Relaxed surfaces of Si7P6S2 (P2/m)

Miller indices refer to the conventional cell with roughly a = 13.4 Å, b = 3.5 Å, c = 17.5 Å, beta = 113.1°. A slab's termination, or an adsorbate's site, needn't be the most stable one. Unless it was free, the lattice is the bulk crystal's, which may come from another functional.

A (001) slab (12 P, 4 S and 14 Si atoms), relaxed in r2SCAN with the first 14 atoms held:
30
Lattice="3.5069 0 0 0 13.4581 0 0 0 28.9379" pbc="T T F"
S 0 8.335 11.922
S 0 5.123 12.459
Si 0 0.294 13.337
P 1.753 1.69 13.631
Si 0 6.953 13.565
P 1.753 10.59 14.272
Si 0 11.905 14.783
P 1.753 6.927 14.98
Si 1.753 2.122 15.843
Si 1.753 8.995 15.904
S 0 3.388 16.169
Si 0 12.763 16.954
P 0 8.862 17.316
P 1.753 0.617 17.521
P 1.753 0.657 6.775
P 0 3.992 7.265
S 0 11.112 7.444
Si 0 1.746 7.686
Si 1.753 12.249 8.087
Si 1.753 4.367 8.67
P 1.753 6.527 9.366
Si 0 1.813 9.977
P 1.753 11.967 10.356
P 1.753 3.079 10.547
Si 0 6.511 10.801
Si 0 13.224 11.024
Si 0 10.87 18.363
P 1.753 11.081 19.782
P 1.753 9.083 20.717
Si 0 7.873 21.287

A (100) slab (12 P, 4 S and 14 Si atoms), relaxed in r2SCAN with the first 15 atoms held:
30
Lattice="3.5069 0 0 0 17.4419 0 0 0 25.9609" pbc="T T F"
Si 0 0.94 10.815
P 1.753 7.914 10.754
Si 0 14.449 11.115
Si 0 6.691 11.508
Si 0 10.751 11.558
Si 0 2.993 11.95
P 1.753 9.528 12.311
Si 0 16.502 12.251
Si 0 12.785 12.753
P 1.753 3.036 13.36
P 1.753 16.776 13.651
P 0 6.513 13.762
Si 1.753 5.161 14.192
P 1.753 12.775 14.182
Si 1.753 14.908 14.912
S 0 2.318 6.86
Si 1.753 2.521 8.15
P 1.753 4.649 8.88
P 0 10.943 9.235
P 1.753 0.649 9.416
Si 1.753 12.204 9.683
P 1.753 14.407 9.659
Si 0 4.655 10.311
S 0 15.088 16.2
S 0 1.764 16.304
P 1.753 5.115 16.443
Si 0 3.785 16.968
Si 0 1.393 18.452
S 0 3.481 19.067
P 1.753 0.202 19.173

A (11-1) slab (48 P, 16 S and 56 Si atoms), relaxed in r2SCAN with the first 44 atoms held:
120
Lattice="13.9075 0 0 6.4322 16.1443 0 0 0 27.215" pbc="T T F"
Si 10.636 3.242 11.261
Si 11.466 5.424 11.251
S 15.292 12.803 11.483
P 7.403 9.186 11.616
P 5.377 3.484 11.68
Si 9.425 13.097 11.737
Si 12.423 1.852 11.875
Si 18.287 15.701 11.965
Si 7.378 4.457 12.103
P 9.399 8.367 12.224
P 11.425 14.07 12.16
S 15.418 4.75 12.357
Si 5.337 12.129 12.589
Si 6.166 14.312 12.578
P 8.922 2.876 12.672
S 3.189 1.106 13.177
P 12.294 6.199 13.209
Si 7.17 10.78 13.21
P 16.493 15.548 13.333
Si 4.959 2.254 13.521
Si 16.076 13.337 13.455
P 6.807 6.034 13.61
P 9.111 11.872 13.605
Si 10.959 15.652 13.694
Si 13.75 4.569 13.76
P 13.332 2.358 13.882
S 6.297 0.655 14.038
Si 8.749 7.126 14.005
P 17.532 11.707 14.006
P 6.997 15.03 14.543
Si 9.752 3.594 14.637
Si 10.582 5.777 14.626
S 14.408 13.156 14.858
P 6.519 9.538 14.991
P 4.493 3.836 15.055
Si 8.541 13.449 15.112
Si 11.539 2.204 15.25
Si 17.402 16.054 15.34
Si 6.493 4.809 15.478
P 10.541 14.422 15.535
P 8.515 8.72 15.599
S 14.533 5.102 15.732
Si 18.36 12.481 15.964
Si 19.19 14.664 15.954
P 14.603 1.84 6.531
P 9.458 4.226 6.811
S 6.902 1.073 7.317
Si 4.858 0.023 7.38
P 18.727 13.034 7.468
Si 14.515 3.683 7.556
P 8.521 14.361 7.596
Si 10.544 5.966 7.703
Si 12.994 1.439 8.034
Si 11.135 3.048 8.025
P 8.295 8.922 7.992
S 16.737 12.572 8.048
P 6.301 2.912 8.184
Si 12.533 4.942 8.188
P 12.123 14.088 8.387
P 10.12 7.975 8.635
Si 10.049 13.288 8.585
Si 19.158 15.121 8.62
Si 8.307 3.823 8.781
S 2.155 4.369 8.866
Si 6.147 12.02 9.219
Si 7.193 14.089 9.369
P 9.718 2.216 9.521
S 4.134 0.756 9.647
Si 7.941 10.386 9.647
P 13.26 5.969 10.008
P 17.379 15.186 9.99
P 7.735 5.57 10.145
P 9.877 11.622 10.077
Si 5.905 1.923 10.169
P 13.935 2.028 10.206
Si 17.009 12.987 10.165
Si 11.885 15.227 10.288
Si 14.564 4.214 10.45
Si 9.654 6.751 10.562
P 4.539 11.352 10.65
S 7.172 0.28 10.709
P 7.971 14.794 11.325
P 7.947 3.112 15.89
S 2.314 1.482 16.506
P 11.379 6.553 16.565
Si 6.264 11.155 16.653
Si 15.262 13.691 16.765
Si 4.033 2.679 16.927
Si 12.817 4.919 17.05
P 15.891 15.877 17.009
Si 10.013 15.983 17.047
P 6.042 6.284 17.138
P 8.183 12.336 17.07
P 12.446 2.72 17.225
P 16.566 11.937 17.207
S 5.353 1.005 17.568
Si 7.977 7.52 17.568
P 20.108 15.69 17.694
Si 8.725 3.817 17.846
Si 9.771 5.886 17.996
S 13.764 13.537 18.349
Si 7.611 14.083 18.434
Si 10.668 2.785 18.595
Si 5.869 4.618 18.63
P 5.798 9.93 18.58
P 3.796 3.818 18.828
Si 17.292 12.964 19.027
P 9.617 14.993 19.031
Si 10.4 0.323 19.181
S 13.089 5.334 19.167
P 7.623 8.983 19.223
Si 18.691 14.858 19.19
Si 5.375 11.939 19.512
P 7.398 3.545 19.619
P 11.099 4.872 19.747
Si 15.311 14.223 19.659
Si 4.628 1.738 19.835
S 2.584 0.688 19.898
P 6.461 13.68 20.404
P 15.223 16.066 20.684

A (100) slab (12 P, 4 S and 14 Si atoms), relaxed in r2SCAN:
30
Lattice="3.5069 0 0 0 17.4419 0 0 0 24.6243" pbc="T T F"
S 0 15.754 6.656
Si 0 13.9 7.224
P 1.753 12.501 7.417
S 0 2.354 7.633
Si 1.753 2.53 8.921
P 1.753 4.662 9.662
Si 1.753 12.295 9.683
P 0 10.936 10.083
P 1.753 0.653 10.173
P 1.753 14.421 10.505
Si 0 4.656 11.086
P 1.753 7.916 11.537
Si 0 0.926 11.574
Si 0 14.464 11.916
Si 0 6.689 12.281
Si 0 10.753 12.343
Si 0 2.978 12.708
P 1.753 9.526 13.088
Si 0 16.516 13.05
Si 0 12.786 13.538
P 1.753 3.021 14.12
P 0 6.506 14.541
P 1.753 16.789 14.451
Si 1.753 5.147 14.941
P 1.753 12.78 14.963
Si 1.753 14.912 15.704
S 0 15.088 16.992
P 1.753 4.941 17.207
Si 0 3.542 17.4
S 0 1.688 17.968

A (111) slab (48 P, 16 S and 56 Si atoms), relaxed in r2SCAN:
120
Lattice="13.9075 0 0 -5.7068 16.8509 0 0 0 26.6564" pbc="T T F"
Si 1.612 2.903 6.707
P -2.596 8.865 6.988
P 10.758 6.555 7.084
P 2.31 5.131 7.258
P 7.596 15.756 7.343
P 8.098 3.941 7.432
Si -0.35 3.711 7.812
Si 7.296 13.699 7.769
S 5.768 1.252 7.952
Si -1.444 7.359 8.234
S 5.27 13.074 8.168
P 11.454 2.976 8.268
P -2.619 15.183 8.348
Si 9.892 4.749 8.441
Si 0.39 5.828 8.383
Si 1.193 16.479 8.54
S 8.804 0.351 8.747
Si 7.616 2.288 8.717
Si -3.21 10.552 8.669
S 3.75 4.918 8.823
Si 8.883 12.231 8.823
Si -1.177 13.743 8.83
P 1.263 2.553 9.036
P 1.003 14.329 9.08
P -1.29 11.613 9.529
Si 7.984 15.68 9.548
Si -4.08 14.21 9.73
P 10.062 8.929 10.086
P 7.31 11.19 10.078
Si 2.319 4.184 10.237
Si 0.058 1.11 10.341
Si 5.816 12.859 10.254
Si 12.214 2.668 10.371
P -1.831 8.016 10.369
P 9.373 5.434 10.53
P 0.938 5.911 10.562
P 7.044 2.762 10.89
P 6.235 14.975 10.897
Si -0.766 4.645 11.334
Si 0.625 15.045 11.281
S -0.698 16.744 11.283
Si 11.343 6.127 11.368
S 4.106 12.251 11.431
P 10.522 1.829 11.586
Si 9.016 3.526 11.695
Si -1.777 12.347 11.669
P -3.256 14.062 11.819
Si 6.733 0.879 12.127
S 3.213 3.5 12.075
S 2.357 16.013 12.067
Si 9.914 9.75 12.169
Si 8.122 11.242 12.159
P 1.068 0.784 12.378
P 0.232 13.142 12.433
P -1.996 10.48 12.922
Si 8.934 13.238 13.017
Si 7.105 14.723 12.983
Si 1.503 2.834 13.232
P 9.185 7.891 13.192
P 6.398 10.274 13.226
P 0.034 4.518 13.431
Si 4.929 11.959 13.424
P 11.154 6.901 13.465
Si 11.405 1.555 13.64
Si 13.235 0.07 13.674
P 8.428 4.312 13.734
P 6.2 1.65 14.224
P 5.364 14.008 14.279
Si 12.218 3.55 14.497
Si 10.425 5.042 14.488
Si -0.3 13.913 14.529
S 3.22 11.292 14.582
S -1.631 15.63 14.589
P 9.688 0.73 14.837
Si 8.209 2.446 14.988
Si -2.583 11.267 14.961
P -4.09 12.963 15.071
S 2.326 2.542 15.225
Si 8.997 8.665 15.288
Si 7.199 10.147 15.322
S 1.423 14.9 15.373
Si 0.1 16.598 15.376
P -0.612 12.03 15.766
P -5.509 16.668 15.759
P 5.494 8.881 16.094
P -2.941 9.358 16.126
P 8.263 6.776 16.287
Si 8.126 12.124 16.285
Si 6.374 13.682 16.316
Si 0.616 1.934 16.402
Si 4.113 10.608 16.419
P -0.877 3.602 16.578
P 10.278 5.863 16.571
Si 10.512 0.583 16.927
P 7.722 3.179 17.127
Si 6.649 15.963 17.109
P 5.429 0.463 17.576
P 5.169 12.239 17.62
Si 7.609 1.049 17.826
Si 11.457 2.561 17.833
S 2.682 9.874 17.833
Si -1.184 12.504 17.94
S -2.372 14.441 17.91
Si 9.642 4.24 17.987
Si -0.468 15.164 18.117
Si 10.447 10.043 18.215
Si 6.042 8.965 18.273
P 3.344 16.46 18.308
Si 7.876 7.433 18.422
P 8.885 11.816 18.388
S 1.162 1.718 18.488
S 0.664 13.541 18.704
Si 6.782 11.082 18.845
Si 13.043 1.094 18.888
P -1.665 10.852 19.224
P 7.037 15.887 19.313
P 4.122 9.661 19.398
P 9.581 8.238 19.572
P 9.028 5.928 19.669
Si 4.82 11.89 19.95

A (21-3) slab (48 P, 16 S and 56 Si atoms), relaxed in r2SCAN with the first 44 atoms held:
120
Lattice="15.1761 0 0 4.2738 17.2059 0 0 0 25.2886" pbc="T T F"
Si 13.517 16.238 10.516
P 4.618 8.489 10.649
Si 16.825 15.11 10.68
S 1.302 3.336 10.781
P 3.36 0.158 11.036
P 6.96 5.377 11.037
P 3.948 12.193 10.968
Si 6.397 9.797 11.139
Si 2.924 4.672 11.173
Si 10.575 4.47 11.285
P 10.05 8.988 11.372
S 11.583 16.283 11.538
S 13.318 7.627 11.602
P 14.851 14.922 11.768
Si 10.053 2.234 11.855
Si 2.528 2.032 11.968
Si 18.505 14.113 12.002
P 13.667 1.327 12.104
P 2.091 6.546 12.105
P 5.777 11.717 12.173
S 4.15 3.368 12.36
Si 8.076 8.799 12.461
P 5.108 15.421 12.492
Si 11.385 7.672 12.624
Si 3.925 7.752 12.664
P 8.005 2.286 12.81
Si 7.316 6.63 12.871
Si 11.691 1.191 13.171
P 11.002 5.536 13.233
Si 7.622 0.15 13.419
Si 15.082 0.069 13.378
P 2.997 9.607 13.551
Si 15.204 16.228 13.582
S 14.857 4.454 13.683
P 1.74 1.275 13.938
P 5.34 6.495 13.939
P 17.503 13.31 13.87
Si 4.776 10.914 14.041
Si 16.48 5.789 14.075
Si 8.954 5.588 14.188
P 8.43 10.105 14.274
S 5.689 0.194 14.441
S 11.698 8.745 14.504
P 13.23 16.04 14.671
P 11.82 0.146 6.879
Si 4.772 16.399 6.861
P 13.143 4.65 7.015
Si 6.773 5.006 7.255
S 3.44 2.436 7.614
Si 10.911 5.276 7.642
P 6.158 7.145 7.641
P 5.53 11.252 7.841
P 8.865 4.299 7.938
Si 6.883 15.578 7.872
Si 15.455 15.679 7.994
Si 3.718 14.66 8.129
P 8.933 16.171 8.099
S 14.25 6.074 8.161
Si 5.033 3.668 8.417
P 11.362 7.372 8.406
P 16.764 14.009 8.644
S 13.444 15.215 8.616
Si 12.081 3.527 8.703
Si 7.614 8.438 8.677
Si 11.683 1.178 8.842
Si 4.242 0.941 8.978
P 7.137 10.55 9.052
Si 5.026 12.997 9.15
P 4.279 16.671 9.15
P 3.787 5.377 9.229
S 5.993 2.101 9.524
P 6.912 14.138 9.591
Si 9.542 7.611 9.664
Si 12.838 6.424 9.845
Si 5.548 6.658 9.785
P 9.663 1.159 9.904
Si 8.907 5.413 9.933
Si 13.261 0.122 10.247
Si 5.953 15.991 10.524
P 12.731 4.343 10.654
Si 8.402 3.38 14.69
Si 0.928 3.154 14.875
P 12.06 2.57 14.993
P 15.7 7.639 15.031
Si 16.853 15.268 14.997
S 2.553 4.489 15.247
P 4.012 12.704 15.196
Si 6.461 9.851 15.375
P 18.632 16.644 15.411
Si 9.77 8.746 15.51
Si 2.286 8.909 15.517
P 6.31 3.616 15.584
Si 5.746 7.688 15.772
Si 10.026 2.347 16.017
P 9.426 6.593 16.102
Si 5.991 1.439 16.268
Si 9.477 0.159 16.384
Si 13.342 1.262 16.369
P 16.237 10.488 16.517
P 15.253 2.492 16.908
S 13.418 6.056 17.046
P 3.863 8.145 17.001
Si 18.041 11.819 17.037
P 16.007 14.252 16.982
Si 7.448 6.815 17.174
Si 15.311 7.333 17.216
S 4.307 1.441 17.345
Si 7.49 4.41 17.255
Si 15.712 16.439 17.294
Si 14.838 4.597 17.408
Si 4.573 10.214 17.438
S 9.915 9.514 17.495
P 6.728 10.605 17.536
P 7.803 0.974 17.727
P 9.023 2.854 18.088
S 16.39 5.691 18.24
P 17.626 13.638 18.241
P 15.655 9.256 18.269
P 12.674 0.619 18.369
Si 8.037 8.866 18.505

A (11-1) slab (48 P, 16 S and 56 Si atoms), relaxed in r2SCAN:
120
Lattice="13.9075 0 0 6.4322 16.1443 0 0 0 27.5266" pbc="T T F"
P 8.919 5.39 6.871
P 6.495 11.178 7.123
P 14.362 2.929 7.342
S 13.603 15.173 7.324
P 9.816 1.898 7.779
Si 10.808 5.693 7.846
Si 5.298 12.788 7.784
P 9.554 14.213 7.796
P 6.642 2.597 8.203
P 9.262 8.634 8.188
Si 8.628 3.784 8.348
Si 7.975 0.755 8.364
S 2.162 3.647 8.391
Si 12.547 4.117 8.361
S 17.179 12.361 8.426
Si 13.582 1.157 8.707
Si 11.007 13.061 8.777
P 13.244 13.641 8.804
Si 6.067 14.858 8.773
P 11.084 7.684 8.854
Si 11.508 2.139 9.209
Si 7.156 11.549 9.232
Si 8.036 13.721 9.378
Si 8.985 10.099 9.82
P 13.669 5.305 9.896
S 4.71 0.421 10.016
P 8.45 5.098 10.221
P 10.892 11.374 10.246
Si 6.289 1.837 10.256
P 18.294 14.874 10.294
Si 15.129 3.704 10.382
Si 17.84 12.676 10.469
Si 12.565 15.023 10.452
S 7.921 0.246 10.554
P 0.917 1.491 10.569
Si 10.343 6.305 10.589
P 5.519 11.107 10.813
Si 12.096 4.989 11.434
P 8.798 14.395 11.398
Si 11.391 2.756 11.461
P 8.279 8.972 11.699
S 16.178 12.357 11.839
P 6.035 3.273 11.902
Si 10.326 12.798 11.913
Si 13.226 1.463 12.133
Si 8.159 4.085 12.196
S 2.25 4.364 12.21
P 10.165 7.918 12.235
P 12.371 13.759 12.284
Si 19.183 15.336 12.281
P 9.615 2.422 12.784
Si 6.321 11.804 12.804
Si 7.129 13.996 12.843
P 13.05 5.847 13.284
Si 8.146 10.443 13.425
S 4.02 0.683 13.532
P 17.321 15.141 13.521
Si 5.76 1.909 13.672
Si 14.583 4.264 13.748
P 7.598 5.655 13.737
P 10.089 11.546 13.789
Si 17.011 12.937 13.779
Si 11.927 15.293 13.855
S 7.235 0.374 13.995
P 14.273 2.061 14.006
Si 9.541 6.759 14.102
P 4.637 11.354 14.242
Si 10.558 3.205 14.684
Si 11.365 5.397 14.723
P 8.072 14.779 14.743
Si 12.411 1.865 15.245
P 5.316 3.443 15.242
P 7.522 9.283 15.292
S 15.437 12.837 15.317
Si 9.528 13.116 15.331
Si 18.368 15.738 15.394
Si 7.361 4.403 15.614
P 11.652 13.928 15.625
S 15.416 4.844 15.688
P 9.407 8.229 15.828
P 8.889 2.806 16.129
Si 5.591 12.213 16.092
Si 6.296 14.445 16.066
P 12.167 6.094 16.713
Si 7.344 10.896 16.937
S 3.334 0.811 16.973
P 16.77 15.71 16.958
Si 5.122 2.178 17.074
Si 13.754 4.526 17.058
Si 16.465 13.497 17.145
P 13.3 2.328 17.233
P 6.795 5.827 17.28
P 9.237 12.103 17.306
Si 11.398 15.364 17.271
S 6.545 0.636 17.511
P 17.926 11.896 17.631
Si 8.702 7.102 17.707
Si 9.65 3.481 18.149
Si 10.531 5.652 18.295
Si 6.179 15.062 18.318
P 4.443 3.56 18.723
Si 6.68 4.14 18.75
P 6.603 9.517 18.672
Si 11.62 2.343 18.754
Si 18.012 16.044 18.819
S 14.415 4.84 19.1
S 15.524 13.554 19.135
Si 3.28 0.302 19.163
Si 19.048 13.084 19.165
Si 9.059 13.417 19.179
P 8.425 8.568 19.338
P 11.045 14.604 19.324
P 8.133 2.988 19.731
Si 12.389 4.413 19.743
Si 6.879 11.509 19.681
P 7.87 15.303 19.747
S 4.084 2.028 20.203
P 17.232 14.272 20.184
P 11.192 6.023 20.404
P 8.768 11.812 20.655

A (110) slab (48 P, 16 S and 56 Si atoms), relaxed in r2SCAN with the first 46 atoms held:
120
Lattice="13.9075 0 0 -6.591 16.1487 0 0 0 27.2308" pbc="T T F"
Si 8.262 3.27 11.204
P 5.393 10.323 11.207
P 9.806 1.606 11.431
P 4.355 14.22 11.351
S 2.394 3.504 11.514
S -2.518 15.918 11.554
P 8.288 7.997 11.716
Si -1.18 14.247 11.726
Si 5.844 0.819 12.131
P 10.284 7.069 12.14
S 2.269 11.562 12.343
S 0.59 15.297 12.302
P -5.142 13.46 12.426
P 0.309 0.846 12.505
P -0.73 4.742 12.65
Si -3.598 11.795 12.652
Si 0.727 3.034 12.849
P 7.692 4.498 13.008
Si 6.221 10.671 13.283
P -1.598 12.659 13.269
Si 5.263 14.295 13.42
Si 10.636 1.897 13.502
Si 9.633 5.482 13.622
Si 8.054 9.223 13.609
Si 7.051 12.808 13.729
Si 12.423 0.41 13.811
Si 11.466 4.034 13.948
P 5.377 2.046 13.962
P -3.912 10.207 14.223
Si 3.053 11.671 14.382
Si 7.378 2.91 14.578
P 4.509 9.963 14.581
P 3.47 13.859 14.726
P 8.922 1.245 14.805
S 1.51 3.143 14.888
S -3.402 15.557 14.928
P 7.403 7.636 15.091
Si -2.064 13.886 15.1
Si 4.959 0.458 15.505
P 9.399 6.708 15.515
S 1.385 11.201 15.717
S -0.294 14.936 15.677
P 7.881 13.099 15.8
P 13.332 0.485 15.88
P -1.614 4.382 16.024
Si -4.482 11.435 16.027
P 7.624 2.447 6.9
Si -1.347 4.306 7.165
P -2.699 11.139 7.167
Si 7.958 13.172 7.166
Si 0.485 2.852 7.482
S 2.545 3.641 7.701
Si 9.405 10.107 7.676
P 7.148 11.015 7.653
P 11.174 2.469 7.842
P 5.978 14.353 7.762
S 4.937 0.319 7.986
Si 9.144 3.305 8.125
P 9.181 8.033 8.383
P -2.777 7.165 8.525
Si 5.363 12.376 8.482
Si 6.801 1.395 8.592
Si -0.528 14.92 8.761
P -4.503 13.874 8.883
S 1.373 15.662 8.934
P 1.039 1.204 8.978
S 3.301 11.947 8.971
P -0.032 4.866 9.113
Si -2.992 12.204 9.091
Si 1.561 3.294 9.59
P 8.579 4.838 9.629
P -0.906 13.021 9.749
Si 7.069 11.125 9.904
Si 6.162 14.636 10.043
Si 11.504 2.283 10.095
Si 10.523 5.865 10.221
Si 8.957 9.602 10.204
Si 13.253 0.762 10.415
Si 7.954 13.235 10.406
P 6.262 2.408 10.558
Si -1.616 4.38 10.622
P -3.031 10.667 10.783
Si 3.947 12.027 11.057
Si -0.167 2.678 16.174
P 6.81 4.038 16.448
Si 5.396 10.325 16.609
P -2.483 12.297 16.673
Si 9.733 1.47 16.825
Si 4.434 13.943 16.815
Si 8.73 5.103 17.027
Si 7.163 8.84 17.009
Si 6.182 12.422 17.136
Si 11.525 0.069 17.188
Si 10.618 3.58 17.326
P 4.686 1.684 17.482
P 9.108 9.867 17.602
Si 2.218 11.411 17.64
Si 6.772 2.501 18.14
P 3.811 9.839 18.118
P 8.282 0.831 18.348
S 0.478 2.758 18.26
P 2.74 13.501 18.253
S -4.184 15.192 18.297
Si -2.284 15.934 18.47
Si -3.021 13.31 18.639
Si 12.323 2.329 18.749
P 6.556 7.54 18.706
P 8.506 6.672 18.848
Si 8.543 11.4 19.106
S -1.158 14.386 19.245
P 6.512 12.236 19.389
P 11.709 0.352 19.469
S 1.234 11.064 19.53
P 10.539 3.69 19.578
Si 8.282 4.598 19.555
Si 3.294 11.853 19.749
Si 9.729 1.533 20.065
P 6.478 3.566 20.064
Si 5.126 10.399 20.066
P -3.845 12.258 20.331

A (210) slab (48 P, 16 S and 56 Si atoms), relaxed in r2SCAN with the first 38 atoms held:
120
Lattice="15.1761 0 0 -6.0401 16.3627 0 0 0 26.2052" pbc="T T F"
S 4.511 12.162 10.801
P 0.562 13.344 10.95
P -1.965 10.924 11.149
P 10.431 8.404 11.193
P 9.48 4.84 12.004
P 12.26 7.36 11.96
P 6.954 2.42 12.203
S 3.005 3.603 12.353
S -1.497 16.171 12.426
Si 8.132 11.028 12.502
P -4.307 13.766 12.477
P 0.688 0.964 12.62
Si -0.271 14.435 12.737
Si 7.255 14.666 12.749
Si 12.178 2.083 12.897
P -0.263 4.877 12.882
Si -2.892 12.023 12.887
Si 4.823 12.07 12.964
Si 11.259 5.686 13.115
Si 9.812 9.48 13.09
Si 1.071 3.097 13.242
Si 8.787 3.143 13.319
P 6.158 10.289 13.323
Si 8.892 13.083 13.308
Si 13.816 0.5 13.456
Si 6.166 0.731 13.468
P 5.206 14.202 13.585
P 10.202 1.401 13.728
Si 12.939 4.138 13.704
S 1.351 15.358 13.779
S 2.89 11.563 13.852
P -1.059 12.746 14.002
P 8.81 7.806 14.245
P -3.585 10.326 14.201
P 10.64 6.762 15.012
P 7.859 4.242 15.056
P 5.333 1.822 15.255
S 1.384 3.005 15.405
S 10.075 1.02 6.136
Si 0.937 2.31 7.141
Si -3.918 13.745 7.086
P 9.963 11.674 7.163
Si -1.478 5.864 7.252
Si 10.115 2.535 7.364
Si 11.958 4.197 7.427
P 9.285 15.103 7.446
P 1.04 13.862 7.537
Si 8.41 13.127 7.56
Si 0.374 4.56 7.738
P -0.293 12.332 7.749
P 13.847 2.876 7.825
S 6.339 12.711 7.806
P -3.112 9.081 8.011
P -1.5 7.736 8.555
P 8.648 3.083 9.007
P 11.054 5.413 9.059
P -2.827 14.214 9.141
P 1.961 1.793 9.169
S 6.01 0.501 9.257
S 4.51 4.177 9.288
Si 9.794 11.602 9.451
Si 1.067 15.018 9.534
P 1.202 5.399 9.65
Si 8.946 15.209 9.714
Si -1.268 12.66 9.803
Si 13.742 2.623 10.028
Si -3.675 9.999 9.978
Si 6.459 12.607 9.991
Si 2.758 3.731 10.143
Si 12.854 6.264 10.086
Si 7.716 1.343 10.241
Si 10.356 3.724 10.316
P 7.811 10.833 10.282
Si -4.616 13.654 10.302
S 2.89 15.922 10.26
Si 0.248 1.066 10.406
P 6.871 14.753 10.511
P 11.728 1.944 10.697
Si -0.651 4.723 10.695
Si 6.545 10.443 15.51
P 9.342 13.222 15.508
P 14.2 0.413 15.694
Si 5.646 14.1 15.799
Si 10.51 1.512 15.903
P 13.259 4.333 15.923
Si 10.714 11.442 15.889
S -3.036 15.607 15.945
Si -1.821 13.823 15.964
Si 8.216 8.902 16.12
Si 3.137 11.435 16.062
Si -0.564 2.559 16.214
Si 9.57 5.167 16.227
Si 7.328 12.543 16.177
Si 7.163 2.506 16.402
Si 6.084 16.32 16.491
P 4.693 9.767 16.555
Si 4.827 0.148 16.672
Si 11.277 3.564 16.754
S 1.384 10.989 16.917
S -0.115 14.665 16.949
P 3.933 13.373 17.036
P 8.722 0.952 17.064
P 10.017 9.753 17.147
P -2.754 12.083 17.198
P 7.395 7.431 17.65
P 9.006 6.085 18.194
S -0.444 2.455 18.399
P 7.224 12.29 18.381
P 6.187 2.834 18.456
Si 5.52 10.606 18.467
Si 12.66 2.039 18.645
P 4.854 1.304 18.668
P 11.786 0.063 18.759
Si 9.113 10.969 18.778
Si -4.221 12.631 18.842
P 11.107 3.492 19.042
Si 7.372 9.303 18.953
Si 9.812 1.421 19.119
Si 4.957 12.856 19.064
S -4.181 14.146 20.07

A (21-2) slab (48 P, 16 S and 56 Si atoms), relaxed in r2SCAN with the first 46 atoms held:
120
Lattice="15.1761 0 0 5.8945 16.3483 0 0 0 25.3844" pbc="T T F"
S 4.543 0.709 10.385
Si 8.191 10.513 10.445
P 4.537 11.351 10.359
S 16.445 12.731 10.375
Si 6.166 1.954 11.008
P 10.202 2.672 10.999
Si 13.816 1.735 11.083
P 7.859 5.804 11.17
P 9.97 11.713 11.16
Si 19.189 15.782 11.247
P 7.627 14.845 11.331
Si 11.664 15.563 11.322
S 7.391 0.46 11.944
Si 9.638 7.004 11.885
S 16.56 4.786 11.955
P 13.292 6.166 11.971
P 7.19 9.392 12.142
P 17.141 15.663 12.196
P 5.333 3.633 12.258
Si 4.891 12.314 12.376
Si 9.042 13.381 12.362
Si 16.758 13.453 12.415
Si 5.651 14.522 12.357
Si 10.558 3.58 13.027
Si 14.627 4.648 12.969
Si 7.166 4.72 13.023
Si 11.318 5.787 13.009
P 10.876 14.468 13.126
P 14.244 2.438 13.189
P 9.019 8.709 13.243
S 2.922 1.293 13.44
P 18.093 11.936 13.414
S 14.825 13.315 13.429
Si 6.57 11.098 13.5
Si 12.195 2.32 14.138
Si 4.545 2.538 14.063
P 8.581 3.257 14.054
P 6.238 6.388 14.225
P 8.349 12.298 14.214
Si 11.674 0.018 14.301
P 6.007 15.429 14.385
Si 10.043 16.148 14.376
Si 8.017 7.588 14.939
S 5.771 1.044 14.999
S 14.939 5.37 15.01
P 11.671 6.75 15.025
Si 15.224 4.577 6.449
P 2.176 1.099 6.671
P 13.11 12.884 6.775
S 6.676 0.205 6.999
P 12.091 7.884 7.094
Si 1.778 3.115 7.219
P 5.479 12.705 7.178
Si 14.071 2.784 7.444
Si 10.007 2.911 7.357
S 18.591 12.255 7.366
Si 11.032 9.597 7.838
Si 0.353 0.966 7.942
P 11.989 1.996 7.905
P 11.774 11.69 7.903
P 9.527 5.029 8.047
P 9.129 13.888 7.957
Si 8.245 1.275 8.086
Si 13.218 14.802 8.121
Si 5.656 14.895 8.24
P 14.686 4.599 8.735
Si 11.27 6.485 8.674
S 15.075 15.791 8.763
S 2.878 3.981 8.902
P 9.128 9.008 8.962
P 7.059 2.893 9.175
P 18.806 15.061 9.167
Si 6.444 11.876 9.275
Si 10.545 12.938 9.337
Si 18.393 12.887 9.439
Si 7.44 13.956 9.353
Si 12.144 2.979 9.939
Si 12.86 5.212 9.905
Si 8.779 4.13 9.977
Si 16.3 3.718 10.089
P 12.432 13.939 10.054
P 0.72 1.511 10.229
P 10.698 8.033 10.228
P 9.594 0.242 15.155
P 5.51 10.069 15.157
P 3.776 4.163 15.331
Si 15.084 14.383 15.296
Si 7.429 13.972 15.407
Si 19.241 15.122 15.446
Si 18.524 12.89 15.479
Si 12.991 5.214 15.945
Si 8.769 4.145 16.031
Si 5.663 5.164 16.047
Si 9.764 6.226 16.109
P 12.579 3.04 16.217
P 9.149 15.209 16.209
P 7.08 9.094 16.422
S 13.33 14.12 16.482
S 1.133 2.31 16.621
P 16.698 13.503 16.649
Si 4.938 11.616 16.71
Si 10.553 3.207 17.144
Si 2.069 0.478 17.298
Si 2.99 3.299 17.264
P 6.681 13.072 17.337
Si 9.961 0.787 17.442
P 7.079 4.213 17.428
P 4.435 6.412 17.482
Si 5.176 8.505 17.546
P 19.396 16.106 17.48
Si 17.314 15.317 17.94
S 12.793 5.846 18.018
Si 6.201 15.19 18.027
P 10.73 5.396 18.207
Si 14.431 14.987 18.165
P 4.117 10.217 18.291
S 3.638 1.548 18.385
P 3.098 5.217 18.61
P 8.138 0.654 18.714
Si 16.161 13.524 18.935
